Relaxed structures from a DFT study of the reaction Si-O + H2O → Si-OH + H-O of one molecule with one Si-O bond in amorphous MgSiO3

They can include metastable forms, forms that only their symmetry keeps from distorting, and reference structures, such as a clean host or a free molecule. Many lattices were held, and may come from another functional. Learned potentials proposed many of the starting structures, and made any amorphous part.

A cell of the film with the gas or its products, at a minimum along the reaction's path (2 H, 22 Mg, 67 O and 22 Si atoms), relaxed in r2SCAN+rVV10:
113
Lattice="10.9693 -0.3859 0.3161 -0.3975 10.651 0.1756 0.3223 0.1796 11.1944" pbc="T T T"
Mg 7.613 1.591 0.261
O 1.795 10.135 0.474
O 9.371 5.869 0.638
Mg 0.747 8.554 0.618
Mg 5.131 6.958 0.727
O 1.043 1.968 0.838
O 1.326 6.715 0.795
O 9.377 0.894 0.98
O 3.865 8.519 1.083
O 8.034 3.618 1.202
Si 1.655 3.489 1.291
Mg 4.455 2.067 1.495
O 6.756 8.555 1.457
O 6.332 1.587 1.77
Mg 8.632 9.726 1.908
O 10.276 8.79 2.022
Mg 1.746 0.333 2.098
O 3.061 3.402 2.079
O 0.587 4.14 2.325
Mg 10.496 5.385 2.293
O 4.66 6.354 2.617
O 3.566 0.74 2.719
Si 7.774 3.799 2.848
Mg 3.122 7.849 2.874
O 1.446 9.026 2.951
O 6.289 4.39 3.084
Si 6.91 1.041 3.151
Si -0.114 8.654 3.188
O 7.384 10.362 3.267
Mg 6.274 8.675 3.401
O 0.467 1.302 3.512
O 8.88 4.752 3.454
O 7.839 2.339 3.675
Mg 3.325 4.756 3.671
Si 5.735 5.813 3.734
O 10.398 6.75 3.663
O 4.381 9.098 3.776
Si 4.3 -0.045 3.909
Mg 0.746 3.166 4.043
O 6.92 6.882 4
O 2.328 6.405 4.088
O 5.721 0.786 4.255
O 9.889 9.224 4.413
Mg 8.736 6.421 4.63
Si 10.665 -0.003 4.895
O 2.513 3.425 4.888
O 4.869 5.388 5.024
H 6.054 10.126 5.409
Si 1.677 6.818 5.494
O 0.793 8.116 5.481
O 6.483 9.243 5.534
O 3.042 10.58 5.462
O 9.296 0.436 5.634
Mg 8.493 2.163 5.559
O 10.177 3.13 5.562
O 0.677 5.523 6.048
O 0.344 10.668 5.951
H 5.84 8.722 6.054
Si 2.258 0.203 6.332
O 4.731 2.649 6.305
Si 3.136 3.038 6.339
O 8.856 7.708 6.314
Si 10.29 4.298 6.627
O 8.922 5.22 6.626
O 2.314 1.722 6.849
O 2.69 6.837 6.801
Mg 8.233 9.507 6.765
Mg 4.506 5.682 6.947
O 7.259 2.249 7
Mg 0.013 8.857 7.048
O 3.05 4.255 7.381
Si 5.838 2.862 7.485
Si 8.854 6.648 7.525
O 1.839 9.763 7.717
Mg 1.62 5.364 7.859
O 5.024 7.489 7.925
O 5.73 4.363 8.109
O 6.832 9.541 8.136
O 10.54 3.716 8.15
O 10.238 6.741 8.347
Mg 3.136 8.189 8.255
O 7.52 6.902 8.403
O 9.654 9.576 8.393
Si 6.36 8.064 8.625
Mg 7.324 0.785 8.685
O 5.561 1.734 8.715
O 1.74 6.455 9.442
O 3.02 1.77 9.507
O 8.589 2.098 9.498
Si 9.656 3.275 9.477
Mg 1.841 10.674 9.575
O 3.467 9.37 9.763
O 0.279 0.702 9.913
O 8.889 4.645 9.908
Si 10.062 9.556 9.937
Si 4.504 1.866 9.999
O 0.284 8.884 9.971
Mg 5.486 4.843 10.081
Mg 10.778 6.577 10.211
O 6.282 8.206 10.269
O 7.285 0.125 10.576
O 10.798 2.918 10.581
O 4.104 6.166 10.736
O 5.044 3.128 10.865
Si 2.494 6.053 10.86
O 8.832 9.152 10.918
O 4.801 0.673 11.134
O 2.11 4.487 11.108
Si 7.192 9.269 11.14
O 6.891 5.714 11.281
Si 3.656 9.844 11.299
Si 11.016 1.511 11.365
Si 8.394 5.171 11.397

A cell of the film with the gas or its products, at a minimum along the reaction's path (2 H, 22 Mg, 67 O and 22 Si atoms), relaxed in r2SCAN+rVV10:
113
Lattice="10.9693 -0.3859 0.3161 -0.3975 10.651 0.1756 0.3223 0.1796 11.1944" pbc="T T T"
Mg 7.58 1.474 0.327
O 1.819 9.991 0.48
O 9.358 5.81 0.652
Mg 5.164 6.901 0.692
Mg 0.71 8.442 0.704
O 1.325 6.614 0.835
O 1.071 1.923 0.861
O 9.413 0.909 1.004
O 3.874 8.407 1.126
O 7.994 3.535 1.209
Si 1.73 3.417 1.328
O 6.626 8.304 1.315
Mg 4.522 1.934 1.57
O 6.383 1.345 1.91
Mg 1.561 0.178 2.028
Mg 8.808 9.755 1.962
O 3.153 3.355 2.092
O 10.54 9.013 2.241
Mg 10.541 5.325 2.274
O 0.676 4.102 2.361
O 3.36 0.633 2.605
O 4.707 6.347 2.665
Si 7.795 3.705 2.865
Mg 3.194 7.799 2.921
O 6.331 4.347 3.151
Mg 6.194 8.546 3.153
O 1.596 8.965 3.161
O 7.363 10.15 3.196
Si 6.935 0.868 3.39
O 8.915 4.686 3.411
O 10.356 6.775 3.547
Si 0.034 8.612 3.469
O 0.517 1.278 3.569
O 7.866 2.258 3.706
Mg 3.334 4.701 3.67
Si 4.1 -0.048 3.829
Si 5.757 5.768 3.786
O 4.483 9.224 3.769
O 5.268 1.241 4.061
Mg 0.743 3.138 4.07
O 2.338 6.356 4.105
O 6.902 6.889 4.054
O 9.914 9.226 4.546
Mg 8.74 6.359 4.559
H 5.166 1.762 4.922
O 2.554 3.336 4.892
Si 10.775 -0.007 4.994
O 4.868 5.321 5.054
O 7.104 0.261 5.162
O 0.612 8.009 5.341
O 10.13 3.085 5.528
Si 1.604 6.756 5.47
O 3.073 10.56 5.494
Mg 8.48 2.004 5.588
H 6.324 0.37 5.721
O 9.524 0.454 5.854
O 0.656 5.44 6.004
O 0.474 10.569 5.985
O 8.757 7.729 6.225
Mg 7.964 9.537 6.234
O 4.783 2.566 6.311
Si 2.334 0.158 6.425
Si 3.159 2.999 6.355
O 8.921 5.234 6.519
Si 10.236 4.25 6.586
O 2.551 6.859 6.803
O 2.377 1.685 6.917
Mg 4.521 5.658 6.972
Mg -0.09 8.875 7.011
O 7.318 2.321 7.056
O 3.07 4.242 7.355
Si 8.811 6.656 7.424
Si 5.88 2.819 7.56
Mg 1.588 5.309 7.841
O 6.78 9.461 7.828
O 1.891 9.703 7.778
O 4.956 7.391 7.927
O 10.491 3.695 8.119
O 5.667 4.297 8.171
O 10.192 6.741 8.264
O 7.453 6.803 8.264
Mg 3.128 8.124 8.285
Si 6.343 8.019 8.459
O 9.67 9.527 8.529
Mg 7.453 0.671 8.629
O 5.628 1.625 8.719
O 8.598 2.044 9.53
Si 9.658 3.221 9.475
O 1.695 6.343 9.463
O 3.112 1.673 9.553
Mg 1.886 10.588 9.65
O 3.521 9.267 9.791
O 8.924 4.604 9.926
O 0.351 0.624 10.004
Si 4.6 1.733 10.044
Si 10.11 9.487 10.043
Mg 5.46 4.749 10.138
O 6.381 8.179 10.1
O 0.288 8.767 10.064
Mg 10.715 6.494 10.155
O 7.362 0.02 10.514
O 10.854 2.865 10.525
O 4.093 6.101 10.747
O 5.172 2.983 10.916
Si 2.48 5.972 10.877
O 2.157 4.396 11.131
O 8.914 9.123 11.111
Si 7.242 9.16 11.092
O 4.871 0.531 11.169
O 6.884 5.641 11.275
Si 3.681 9.725 11.331
Si 11.052 1.493 11.374
Si 8.386 5.098 11.415

A cell of the film after the reaction (2 H, 22 Mg, 67 O and 22 Si atoms), relaxed in r2SCAN+rVV10:
113
Lattice="10.9693 -0.3859 0.3161 -0.3975 10.651 0.1756 0.3223 0.1796 11.1944" pbc="T T T"
Mg 7.58 1.484 0.327
O 1.811 9.976 0.478
O 9.349 5.839 0.684
Mg 5.156 6.899 0.683
Mg 0.693 8.428 0.691
O 1.069 1.913 0.866
O 1.337 6.61 0.852
O 9.411 0.903 1.001
O 3.874 8.403 1.126
O 8.003 3.542 1.207
Si 1.728 3.407 1.335
O 6.621 8.31 1.31
Mg 4.522 1.932 1.573
O 6.387 1.35 1.908
Mg 1.562 0.168 2.029
Mg 8.802 9.746 1.955
O 3.15 3.344 2.1
O 10.534 9 2.242
Mg 10.544 5.324 2.288
O 0.674 4.095 2.366
O 3.363 0.624 2.602
O 4.688 6.325 2.652
Si 7.796 3.704 2.864
Mg 3.183 7.792 2.915
O 6.327 4.339 3.142
Mg 6.193 8.549 3.149
O 1.592 8.969 3.173
O 7.362 10.149 3.192
Si 6.938 0.867 3.387
O 8.912 4.684 3.417
Si 0.031 8.611 3.472
O 0.521 1.275 3.568
O 10.36 6.769 3.564
O 7.869 2.257 3.705
Mg 3.328 4.705 3.666
Si 4.101 -0.057 3.826
Si 5.75 5.761 3.771
O 4.48 9.213 3.77
O 6.893 6.884 4.024
O 5.27 1.234 4.056
Mg 0.745 3.134 4.075
O 2.336 6.36 4.115
Mg 8.726 6.36 4.553
O 9.916 9.226 4.552
H 5.168 1.756 4.916
O 2.556 3.34 4.894
Si 10.779 -0.006 4.997
O 4.87 5.32 5.049
O 7.109 0.262 5.158
O 0.613 8.013 5.359
O 10.134 3.088 5.53
Si 1.604 6.759 5.481
O 3.079 10.56 5.494
Mg 8.483 2.005 5.588
H 6.333 0.375 5.722
O 9.529 0.459 5.855
O 0.66 5.44 6.014
O 0.48 10.576 5.989
O 8.713 7.716 6.196
Mg 7.969 9.541 6.233
O 4.791 2.569 6.306
Si 2.34 0.165 6.423
Si 3.167 3.004 6.353
O 8.919 5.231 6.522
Si 10.238 4.253 6.589
O 2.553 6.861 6.815
O 2.388 1.69 6.919
Mg 4.531 5.661 6.967
Mg -0.054 8.882 7.037
O 7.32 2.309 7.06
O 3.082 4.246 7.355
Si 8.807 6.664 7.409
Si 5.883 2.818 7.56
Mg 1.597 5.306 7.847
O 6.788 9.472 7.831
O 1.896 9.708 7.776
O 4.969 7.4 7.91
O 10.492 3.693 8.121
O 5.678 4.298 8.169
O 10.191 6.758 8.243
O 7.465 6.813 8.277
Mg 3.15 8.142 8.266
Si 6.352 8.027 8.456
O 9.673 9.536 8.521
Mg 7.456 0.688 8.628
O 5.622 1.627 8.72
O 8.572 2.091 9.546
Si 9.666 3.237 9.485
O 1.659 6.319 9.48
O 3.107 1.67 9.557
Mg 1.885 10.586 9.651
O 3.52 9.266 9.788
O 8.984 4.647 9.945
O 0.351 0.612 10.007
Si 4.596 1.73 10.046
Si 10.105 9.481 10.037
Mg 5.456 4.745 10.137
Mg 10.678 6.473 10.141
O 6.37 8.188 10.097
O 0.275 8.75 10.052
O 7.367 0.03 10.51
O 10.862 2.852 10.522
O 4.083 6.1 10.731
O 5.167 2.98 10.919
Si 2.47 5.965 10.88
O 2.158 4.387 11.14
O 8.907 9.12 11.102
Si 7.235 9.167 11.087
O 4.866 0.526 11.169
O 6.887 5.639 11.266
Si 3.677 9.719 11.331
Si 11.054 1.483 11.375
Si 8.394 5.114 11.429
